Relaxed structures: SrMnF5

In SrMnF5, one Mn atom in 4 was replaced by Co or Cd. All runs used one cell of 28 atoms, in which the atoms and the lattice relaxed.

SrMnF5 (C2/c), spin-polarized, not the ground state, relaxed in r2SCAN+rVV10:
{"group": "C2/c", "cell": {"a": 9.312, "b": 6.545, "c": 8.106, "beta": 115.91}, "sites": [["F", "4e", 0, 0.0756, 0.75], ["F", "8f", 0.0076, 0.2897, 0.4721], ["F", "8f", 0.2163, 0.0115, 0.1101], ["Mn", "4a", 0, 0, 0], ["Sr", "4e", 0, 0.4524, 0.75]]}

SrMnF5 (C2/c), spin-polarized, not the ground state, relaxed in CAM-B3LYP:
{"group": "C2/c", "cell": {"a": 9.345, "b": 6.564, "c": 8.178, "beta": 115.98}, "sites": [["F", "4e", 0, 0.0778, 0.75], ["F", "8f", 0.0064, 0.2865, 0.4718], ["F", "8f", 0.2159, 0.0102, 0.1093], ["Mn", "4a", 0, 0, 0], ["Sr", "4e", 0, 0.4549, 0.75]]}

Co substituting for Mn in SrMnF5 (C2/c), 1 in 4, spin-polarized, not the ground state, relaxed in r2SCAN:
{"group": "P-1", "cell": {"a": 6.594, "b": 8.046, "c": 9.337, "alpha": 81.53, "beta": 89.83, "gamma": 66.23}, "sites": [["Co", "1h", 0.5, 0.5, 0.5], ["F", "2i", 0.0233, 0.03, 0.7291], ["F", "2i", 0.0476, 0.2541, 0.1292], ["F", "2i", 0.0718, 0.3837, 0.8433], ["F", "2i", 0.1927, 0.5283, 0.4742], ["F", "2i", 0.2102, 0.0994, 0.4156], ["F", "2i", 0.2901, 0.8929, 0.0877], ["F", "2i", 0.3025, 0.4729, 0.0235], ["F", "2i", 0.4263, 0.6177, 0.6588], ["F", "2i", 0.454, 0.7376, 0.3747], ["F", "2i", 0.4791, 0.9749, 0.7696], ["Mn", "1c", 0, 0.5, 0], ["Mn", "2i", 0.249, 0.997, 0.2515], ["Sr", "2i", 0.172, 0.2546, 0.6226], ["Sr", "2i", 0.3285, 0.7506, 0.8745]]}

Co substituting for Mn in SrMnF5 (C2/c), 1 in 4, spin-polarized, not the ground state, relaxed in PBEsol:
{"group": "P-1", "cell": {"a": 6.563, "b": 8.015, "c": 9.296, "alpha": 81.42, "beta": 89.94, "gamma": 66.14}, "sites": [["Co", "1h", 0.5, 0.5, 0.5], ["F", "2i", 0.0214, 0.029, 0.7306], ["F", "2i", 0.055, 0.2556, 0.1266], ["F", "2i", 0.0693, 0.3849, 0.843], ["F", "2i", 0.191, 0.5239, 0.4708], ["F", "2i", 0.2098, 0.1017, 0.4131], ["F", "2i", 0.2889, 0.8951, 0.0857], ["F", "2i", 0.3007, 0.4731, 0.0218], ["F", "2i", 0.4175, 0.6197, 0.6623], ["F", "2i", 0.4519, 0.7455, 0.3707], ["F", "2i", 0.4788, 0.9734, 0.772], ["Mn", "1c", 0, 0.5, 0], ["Mn", "2i", 0.2515, 0.9959, 0.2507], ["Sr", "2i", 0.1714, 0.2564, 0.6208], ["Sr", "2i", 0.3272, 0.7497, 0.8725]]}

Co substituting for Mn in SrMnF5 (C2/c), 1 in 4, spin-polarized, not the ground state, relaxed in CAM-B3LYP:
{"group": "P-1", "cell": {"a": 6.598, "b": 8.067, "c": 9.334, "alpha": 81.72, "beta": 89.84, "gamma": 66.29}, "sites": [["Co", "1h", 0.5, 0.5, 0.5], ["F", "2i", 0.0219, 0.0309, 0.7289], ["F", "2i", 0.0451, 0.2507, 0.1287], ["F", "2i", 0.0691, 0.3864, 0.8415], ["F", "2i", 0.1933, 0.5303, 0.4775], ["F", "2i", 0.2095, 0.0998, 0.4155], ["F", "2i", 0.2924, 0.8898, 0.0893], ["F", "2i", 0.3002, 0.4721, 0.0223], ["F", "2i", 0.4329, 0.6141, 0.6599], ["F", "2i", 0.4542, 0.7358, 0.378], ["F", "2i", 0.4806, 0.9761, 0.7687], ["Mn", "1c", 0, 0.5, 0], ["Mn", "2i", 0.2482, 0.9971, 0.2515], ["Sr", "2i", 0.1704, 0.2544, 0.6229], ["Sr", "2i", 0.3306, 0.751, 0.8746]]}

Cd substituting for Mn in SrMnF5 (C2/c), 1 in 4, spin-polarized, not the ground state, relaxed in r2SCAN:
28
Lattice="0.385 -6.4157 0.0255 -1.2475 3.3031 -7.1631 9.0896 -0.5458 0.0037" pbc="T T T"
Mn -1.106 3.131 -7.045
F 3.283 1.841 -6.907
F -0.831 -1.442 -6.785
F 5.061 -0.008 -6.8
F 1.02 -3.275 -6.548
F 2.719 -0.379 -5.302
Sr 6.949 -0.396 -5.318
F 7.91 -4.277 -5.154
Sr 3.011 -2.921 -5.241
F 5.299 -2.363 -4.989
F 0.249 0.376 -4.473
F 5.354 0.815 -3.922
F 1.313 -1.92 -3.609
Mn 1.73 -0.083 -3.56
F 2.531 -4.662 -3.486
Cd 6.468 -3.564 -3.546
F 7.195 -1.525 -3.194
F 3.21 -0.542 -2.647
F 7.634 -4.767 -2.105
Sr 0.833 -3.66 -1.853
F 5.023 -2.848 -1.937
Sr 5.6 -0.316 -1.797
F 0.742 0.21 -1.818
F 2.824 -3.308 -0.546
F 4.677 -5.139 -0.309
F 7.489 -0.702 -0.318
F 0.174 -2.008 -0.212
Mn 4.566 -3.297 -0.075

Cd substituting for Mn in SrMnF5 (C2/c), 1 in 4, spin-polarized, not the ground state, relaxed in PBEsol:
28
Lattice="0.3789 -6.3921 0.0193 -1.2718 3.2812 -7.2352 9.063 -0.5366 0.0418" pbc="T T T"
Mn -1.145 3.107 -7.127
F 3.234 1.833 -6.962
F -0.894 -1.446 -6.875
F 5.019 -0.005 -6.8
F 0.967 -3.251 -6.613
Sr 2.957 -2.907 -5.312
F 2.675 -0.39 -5.334
Sr 6.896 -0.398 -5.336
F 7.82 -4.283 -5.211
F 5.229 -2.376 -4.991
F 0.218 0.303 -4.505
F 5.356 0.798 -3.906
F 2.456 -4.636 -3.561
Cd 6.431 -3.55 -3.557
F 1.343 -1.928 -3.598
Mn 1.71 -0.086 -3.589
F 7.126 -1.506 -3.227
F 3.202 -0.475 -2.674
F 7.631 -4.724 -2.122
F 5.042 -2.818 -1.9
Sr 0.84 -3.657 -1.844
Sr 5.587 -0.31 -1.798
F 0.744 0.221 -1.846
F 2.831 -3.312 -0.545
F 4.692 -5.117 -0.282
F 7.461 -0.704 -0.332
F 0.185 -2.006 -0.214
Mn 4.563 -3.279 -0.048
